Relaxed surfaces of TbPtAl2 (Cmcm)

Miller indices refer to the conventional cell with roughly a = 4.1 Å, b = 10.7 Å, c = 6.9 Å. A slab's termination, or an adsorbate's site, needn't be the most stable one. Unless it was free, the lattice is the bulk crystal's, which may come from another functional.

A (010) slab (8 Al, 4 Pt and 4 Tb atoms), relaxed in RPBE:
16
Lattice="4.2771 0 0 0 7.0376 0 0 0 24.4506" pbc="T T F"
Tb 0 5.278 7.886
Al 2.139 0.41 8.62
Al 2.139 3.109 8.62
Pt 0 1.759 9.189
Pt 2.139 5.278 10.034
Al 0 3.875 10.721
Al 0 6.681 10.721
Tb 2.139 1.759 11.555
Tb 2.139 5.278 12.896
Al 0 0.356 13.729
Al 0 3.163 13.729
Pt 2.139 1.759 14.416
Pt 0 5.278 15.262
Al 2.139 3.929 15.83
Al 2.139 6.627 15.83
Tb 0 1.759 16.565

A (010) slab with N added as an adsorbate (16 Al, 1 N, 8 Pt and 8 Tb atoms), relaxed in RPBE with the first 18 atoms held:
33
Lattice="4.2771 7.0376 0 -4.2771 7.0376 0 0 0 24.4506" pbc="T T F"
Tb 0 5.278 6.636
Tb 0 12.316 6.636
Al -2.139 7.448 7.37
Al 2.139 7.448 7.37
Al -2.139 10.146 7.37
Al 2.139 10.146 7.37
Pt 0 1.759 7.939
Pt 0 8.797 7.939
Pt -2.139 5.278 8.784
Pt 2.139 5.278 8.784
Al 0 3.875 9.471
Al 0 6.681 9.471
Al 0 10.913 9.471
Al 0 13.719 9.471
Tb -2.139 8.797 10.305
Tb 2.139 8.797 10.305
Tb -2.139 5.278 11.646
Tb 2.139 5.278 11.646
Al -0.002 0.351 12.542
Al 0.022 3.126 12.546
Al 0.002 7.389 12.542
Al -0.022 10.163 12.546
Pt 2.139 8.773 13.11
Pt -2.139 8.747 13.213
Pt 0.008 5.259 14.017
Pt -0.008 12.297 14.017
Al 2.138 3.838 14.529
Al -2.139 3.933 14.484
Al -2.139 6.619 14.573
Al 2.139 6.478 14.732
Tb -0.265 1.619 15.536
Tb 0.265 8.657 15.536
N 2.139 7.752 16.109

A (010) slab (16 Al, 8 Pt and 8 Tb atoms), relaxed in RPBE with the first 18 atoms held:
32
Lattice="4.2771 7.0376 0 -4.2771 7.0376 0 0 0 24.4506" pbc="T T F"
Tb 0 5.278 6.636
Tb 0 12.316 6.636
Al -2.139 7.448 7.37
Al 2.139 7.448 7.37
Al -2.139 10.146 7.37
Al 2.139 10.146 7.37
Pt 0 1.759 7.939
Pt 0 8.797 7.939
Pt -2.139 5.278 8.784
Pt 2.139 5.278 8.784
Al 0 3.875 9.471
Al 0 6.681 9.471
Al 0 10.913 9.471
Al 0 13.719 9.471
Tb -2.139 8.797 10.305
Tb 2.139 8.797 10.305
Tb -2.139 5.278 11.646
Tb 2.139 5.278 11.646
Al 0 0.358 12.471
Al 0 3.161 12.473
Al 0 7.395 12.471
Al 0 10.199 12.473
Pt -2.139 8.798 13.175
Pt 2.139 8.796 13.172
Pt 0 5.279 14.007
Pt 0 12.317 14.007
Al -2.139 3.929 14.584
Al 2.139 3.93 14.588
Al -2.139 6.628 14.59
Al 2.139 6.628 14.592
Tb -0.003 1.754 15.317
Tb 0.003 8.791 15.317
